Relaxed structures: P63/mmc WB2(0001) on 4H SiC(0001)A

4 cells of WB2(0001) on 4 of SiC(0001)A, with [2-1-10] along [11-20]; the film is strained by +2.3% and +2.3% in the plane and −1.1% along its normal. The learned potential PET-MAD placed the film on the substrate, for up to three pairs of terminations. DFT then relaxed up to 6 Å on each side of the interface, with the rest of the substrate held and the rest of the film rigid, and the same atoms of each slab alone.

The interface (32 B, 40 C, 40 Si and 16 W atoms), relaxed in r2SCAN+rVV10:
128
Lattice="6.1479 0 0 -3.074 5.3243 0 0 0 51.2" pbc="T T F"
Si 3.072 1.773 6.586
C 1.629 0.942 7.514
C 4.512 0.941 7.512
C 3.071 3.441 7.509
C -0.004 3.549 7.648
Si 3.071 5.324 7.858
Si -1.455 2.71 8.206
Si 1.448 2.712 8.205
Si -0.003 5.225 8.207
C 3.073 5.324 9.913
C 3.073 0.009 10.085
C 1.545 2.656 10.084
C 4.6 2.656 10.084
Si -0.001 1.761 10.651
Si 3.073 1.773 10.684
Si -1.55 4.443 10.651
Si 1.548 4.443 10.651
C 0 1.775 12.553
C 3.074 1.775 12.553
C -1.537 4.437 12.553
C 1.537 4.437 12.553
Si 0 0 13.177
Si 3.074 0 13.177
Si -1.537 2.662 13.177
Si 1.537 2.662 13.177
C 0 0 15.062
C 3.074 0 15.062
C -1.537 2.662 15.062
C 1.537 2.662 15.062
Si 1.537 0.887 15.693
Si 4.611 0.887 15.693
Si 0 3.549 15.693
Si 3.074 3.549 15.693
C 1.537 0.887 17.585
C 4.611 0.887 17.585
C 0 3.549 17.585
C 3.074 3.549 17.585
Si 0 0 18.208
Si 3.074 0 18.208
Si -1.537 2.662 18.208
Si 1.537 2.662 18.208
C 0 0 20.094
C 3.074 0 20.094
C -1.537 2.662 20.094
C 1.537 2.662 20.094
Si 0 1.775 20.724
Si 3.074 1.775 20.724
Si -1.537 4.437 20.724
Si 1.537 4.437 20.724
C 0 1.775 22.616
C 3.074 1.775 22.616
C -1.537 4.437 22.616
C 1.537 4.437 22.616
Si 0 0 23.239
Si 3.074 0 23.239
Si -1.537 2.662 23.239
Si 1.537 2.662 23.239
C 0 0 25.125
C 3.074 0 25.125
C -1.537 2.662 25.125
C 1.537 2.662 25.125
Si 1.537 0.887 25.777
Si 4.611 0.883 25.752
Si 0.004 3.552 25.751
Si 3.07 3.552 25.752
C 4.611 0.884 27.644
C 0.003 3.551 27.643
C 3.071 3.551 27.645
C 1.538 0.887 27.679
Si -1.537 2.662 28.206
Si 1.537 2.687 28.311
Si 0.023 5.311 28.31
Si 3.053 5.312 28.311
C -1.538 2.662 30.096
C 1.537 2.675 30.179
C 0.011 5.318 30.174
C 3.063 5.318 30.179
Si 0.016 1.765 30.605
Si 3.057 1.763 30.605
Si -1.535 4.457 30.605
W 1.537 2.697 32.44
W 0.032 5.306 32.445
W 3.043 5.307 32.44
W -1.536 2.662 32.492
B 1.539 0.886 33.974
B 4.611 0.877 33.99
B 0.009 3.555 33.99
B 3.065 3.555 33.988
B -1.536 2.661 34.646
B 1.538 2.663 34.635
B 0.005 5.321 34.635
B 3.074 5.322 34.635
W 1.538 0.887 36.205
W 4.614 0.876 36.236
W 0.011 3.552 36.236
W 3.065 3.555 36.234
B 0.001 1.774 37.792
B 3.075 1.774 37.792
B -1.536 2.661 37.792
B 1.538 2.661 37.792
B -1.536 4.436 37.792
B 1.538 4.436 37.792
B -3.073 5.324 37.792
B 0.001 5.324 37.792
W 1.538 0.887 39.349
W 4.612 0.887 39.349
W 0.001 3.549 39.349
W 3.075 3.549 39.349
B 1.538 2.659 40.907
B 4.612 2.659 40.907
B 0.001 5.321 40.907
B 3.075 5.321 40.907
B 1.539 0.886 41.558
B 4.613 0.886 41.558
B 0.002 3.548 41.558
B 3.076 3.548 41.558
W 0.005 0.001 43.138
W 3.079 0.001 43.138
W -1.532 2.663 43.138
W 1.542 2.663 43.138
B 1.539 0.885 44.685
B 4.613 0.885 44.685
B 0.004 1.772 44.668
B 3.078 1.772 44.668
B 0.002 3.547 44.685
B 3.076 3.547 44.685
B -1.533 4.434 44.668
B 1.541 4.434 44.668

The strained slab of P63/mmc WB2(0001) alone (32 B and 16 W atoms), relaxed in r2SCAN+rVV10:
48
Lattice="6.1479 0 0 -3.074 5.3243 0 0 0 25.6" pbc="T T F"
W 1.536 2.661 6.699
W 4.61 2.661 6.699
W -0.001 5.323 6.699
W 3.073 5.323 6.699
B 1.531 0.889 8.169
B 4.605 0.889 8.169
B -0.006 3.551 8.169
B 3.068 3.551 8.169
B 3.07 0.001 8.808
B 6.144 0.001 8.808
B 1.533 2.663 8.808
B 4.607 2.663 8.808
W 1.534 0.887 10.421
W 4.608 0.887 10.421
W -0.003 3.549 10.421
W 3.071 3.549 10.421
B 3.071 0 11.98
B 6.145 0 11.98
B -0.002 1.774 11.98
B 3.072 1.774 11.98
B 1.535 2.662 11.98
B 4.609 2.662 11.98
B -1.539 4.437 11.98
B 1.535 4.437 11.98
W 1.535 0.887 13.537
W 4.609 0.887 13.537
W -0.002 3.549 13.537
W 3.072 3.549 13.537
B 1.535 2.659 15.095
B 4.609 2.659 15.095
B -0.002 5.321 15.095
B 3.072 5.321 15.095
B 1.536 0.886 15.746
B 4.609 0.886 15.746
B -0.001 3.549 15.746
B 3.073 3.549 15.746
W 0.002 0.001 17.326
W 3.076 0.001 17.326
W -1.535 2.663 17.326
W 1.539 2.663 17.326
B 1.536 0.885 18.873
B 4.61 0.885 18.873
B 0.001 1.773 18.856
B 3.075 1.773 18.856
B -0.001 3.547 18.873
B 3.073 3.547 18.873
B -1.536 4.435 18.856
B 1.538 4.435 18.856

The interface (32 B, 40 C, 40 Si and 16 W atoms), relaxed in r2SCAN+rVV10:
128
Lattice="6.1479 0 0 -3.074 5.3243 0 0 0 51.2" pbc="T T F"
C 1.532 0.915 6.87
C 0.015 3.538 6.88
C 3.045 3.537 6.875
Si 1.531 2.664 7.3
Si -1.545 2.845 7.375
Si -2.903 5.225 7.384
Si -0.171 5.233 7.377
C 3.09 0.01 9.285
C 6.129 0.01 9.286
C 4.609 2.639 9.286
C 1.536 2.662 9.291
Si 0.011 1.781 9.892
Si 3.061 1.78 9.893
Si -1.537 4.435 9.894
Si 1.536 4.423 9.892
C 0 1.775 11.788
C 3.074 1.775 11.788
C -1.537 4.437 11.788
C 1.537 4.437 11.788
Si 0 0 12.411
Si 3.074 0 12.411
Si -1.537 2.662 12.411
Si 1.537 2.662 12.411
C 0 0 14.297
C 3.074 0 14.297
C -1.537 2.662 14.297
C 1.537 2.662 14.297
Si 1.537 0.887 14.928
Si 4.611 0.887 14.928
Si 0 3.549 14.928
Si 3.074 3.549 14.928
C 1.537 0.887 16.82
C 4.611 0.887 16.82
C 0 3.549 16.82
C 3.074 3.549 16.82
Si 0 0 17.443
Si 3.074 0 17.443
Si -1.537 2.662 17.443
Si 1.537 2.662 17.443
C 0 0 19.328
C 3.074 0 19.328
C -1.537 2.662 19.328
C 1.537 2.662 19.328
Si 0 1.775 19.959
Si 3.074 1.775 19.959
Si -1.537 4.437 19.959
Si 1.537 4.437 19.959
C 0 1.775 21.851
C 3.074 1.775 21.851
C -1.537 4.437 21.851
C 1.537 4.437 21.851
Si 0 0 22.474
Si 3.074 0 22.474
Si -1.537 2.662 22.474
Si 1.537 2.662 22.474
C 0 0 24.36
C 3.074 0 24.36
C -1.537 2.662 24.36
C 1.537 2.662 24.36
Si 1.537 0.887 24.99
Si 4.611 0.887 24.99
Si 0 3.549 24.99
Si 3.074 3.549 24.99
C 1.542 0.884 26.902
C 4.606 0.884 26.901
C 3.073 3.55 26.852
C 0 3.555 26.901
Si 1.556 2.673 27.492
Si 4.591 2.673 27.489
Si 3.074 5.301 27.495
Si 0 5.323 27.557
C 1.564 2.677 29.365
C 4.585 2.677 29.36
C 3.074 5.293 29.372
C 0.001 5.322 29.505
Si -0.001 1.776 29.811
Si 3.076 1.795 30.119
Si -1.553 4.422 30.124
Si 1.554 4.424 30.13
C -0.008 1.794 31.562
W 3.063 0.027 32.417
W 1.588 2.654 32.469
W 4.562 2.67 32.467
W -3.058 5.297 32.47
B 1.558 0.878 33.963
B 4.593 0.879 33.961
B 0 3.574 33.956
B 3.07 3.562 34.036
B -0.001 0.014 34.612
B -1.53 2.663 34.609
B 1.527 2.664 34.612
B 0.003 5.323 34.576
W 1.522 0.901 36.199
W 4.632 0.903 36.195
W 0.001 3.53 36.191
W 3.075 3.553 36.207
B 0.002 0.004 37.769
B 3.076 0.004 37.769
B 0.002 1.779 37.769
B 3.076 1.779 37.769
B -1.535 2.666 37.769
B 1.538 2.666 37.769
B -1.535 4.441 37.769
B 1.539 4.441 37.769
W 1.539 0.891 39.326
W 4.613 0.891 39.326
W 0.002 3.554 39.326
W 3.076 3.554 39.326
B 0.002 0.001 40.884
B 3.076 0.001 40.884
B -1.535 2.663 40.884
B 1.539 2.663 40.884
B 1.54 0.891 41.535
B 4.614 0.891 41.535
B 0.003 3.553 41.535
B 3.077 3.553 41.535
W 0.006 0.005 43.114
W 3.08 0.005 43.114
W -1.531 2.667 43.114
W 1.543 2.667 43.114
B 0.004 1.777 44.645
B 3.079 1.777 44.645
B -1.532 4.439 44.645
B 1.542 4.439 44.645
B 1.54 0.89 44.661
B 4.614 0.89 44.661
B 0.003 3.552 44.661
B 3.077 3.552 44.661

The interface (32 B, 40 C, 40 Si and 16 W atoms), relaxed in r2SCAN+rVV10:
128
Lattice="6.1479 0 0 -3.074 5.3243 0 0 0 51.2" pbc="T T F"
C 0.018 0.01 6.797
C 3.049 0.013 6.802
C 1.536 2.64 6.805
Si 1.532 0.888 7.233
Si 4.608 0.702 7.306
Si 0.149 3.639 7.303
Si 2.921 3.638 7.302
C 1.536 0.887 9.221
C 4.61 0.903 9.215
C -0.016 3.542 9.215
C 3.088 3.54 9.214
Si 0.014 0.008 9.799
Si 3.058 0.009 9.8
Si 1.536 2.645 9.8
Si 4.611 2.661 9.808
C 0 0 11.699
C 3.074 0 11.699
C -1.537 2.662 11.699
C 1.537 2.662 11.699
Si 0 1.775 12.329
Si 3.074 1.775 12.329
Si -1.537 4.437 12.329
Si 1.537 4.437 12.329
C 0 1.775 14.221
C 3.074 1.775 14.221
C -1.537 4.437 14.221
C 1.537 4.437 14.221
Si 0 0 14.845
Si 3.074 0 14.845
Si -1.537 2.662 14.845
Si 1.537 2.662 14.845
C 0 0 16.73
C 3.074 0 16.73
C -1.537 2.662 16.73
C 1.537 2.662 16.73
Si 1.537 0.887 17.361
Si 4.611 0.887 17.361
Si 0 3.549 17.361
Si 3.074 3.549 17.361
C 1.537 0.887 19.253
C 4.611 0.887 19.253
C 0 3.549 19.253
C 3.074 3.549 19.253
Si 0 0 19.876
Si 3.074 0 19.876
Si -1.537 2.662 19.876
Si 1.537 2.662 19.876
C 0 0 21.762
C 3.074 0 21.762
C -1.537 2.662 21.762
C 1.537 2.662 21.762
Si 0 1.775 22.392
Si 3.074 1.775 22.392
Si -1.537 4.437 22.392
Si 1.537 4.437 22.392
C 0 1.775 24.284
C 3.074 1.775 24.284
C -1.537 4.437 24.284
C 1.537 4.437 24.284
Si 0 0 24.907
Si 3.074 0 24.907
Si -1.537 2.662 24.907
Si 1.537 2.662 24.907
C 3.083 0.005 26.795
C 6.139 0.005 26.794
C 1.537 2.662 26.814
C 4.611 2.652 26.795
Si 1.537 0.863 27.413
Si -0.021 3.562 27.413
Si 3.095 3.562 27.413
Si 4.611 0.887 27.461
C 1.536 0.855 29.293
C -0.028 3.566 29.293
C 3.102 3.566 29.292
C 4.611 0.887 29.426
Si 1.537 2.662 29.739
Si -1.538 2.684 30.047
Si -3.055 5.313 30.049
Si -0.019 5.314 30.047
C 1.536 2.663 31.492
W 1.538 0.877 32.447
W 4.612 0.887 32.412
W -0.008 3.555 32.449
W 3.085 3.555 32.447
B 3.099 0.017 33.926
B 6.123 0.016 33.926
B 4.61 2.634 33.926
B 1.536 2.663 33.985
B 4.611 0.888 34.546
B 1.539 0.883 34.597
B -0.004 3.553 34.599
B 3.08 3.552 34.597
W -1.542 2.676 36.184
W 1.535 2.665 36.172
W -3.067 5.321 36.186
W -0.014 5.323 36.184
B 1.534 0.89 37.742
B 4.608 0.89 37.742
B -0.003 1.778 37.742
B 3.071 1.778 37.742
B -0.003 3.552 37.742
B 3.071 3.552 37.742
B -1.54 4.44 37.742
B 1.534 4.44 37.742
W 3.071 0.003 39.298
W 6.145 0.003 39.298
W 1.534 2.665 39.298
W 4.608 2.665 39.298
B 1.536 0.889 40.857
B 4.61 0.889 40.857
B -0.001 3.551 40.857
B 3.073 3.551 40.857
B -0.002 0.003 41.508
B 3.072 0.003 41.508
B -1.539 2.666 41.508
B 1.535 2.666 41.508
W 1.535 0.895 43.087
W 4.609 0.895 43.087
W -0.002 3.557 43.087
W 3.072 3.557 43.087
B -0.001 0.003 44.634
B 3.073 0.003 44.634
B 0 1.779 44.618
B 3.074 1.779 44.618
B -1.538 2.666 44.634
B 1.536 2.666 44.634
B -1.537 4.441 44.618
B 1.537 4.441 44.618
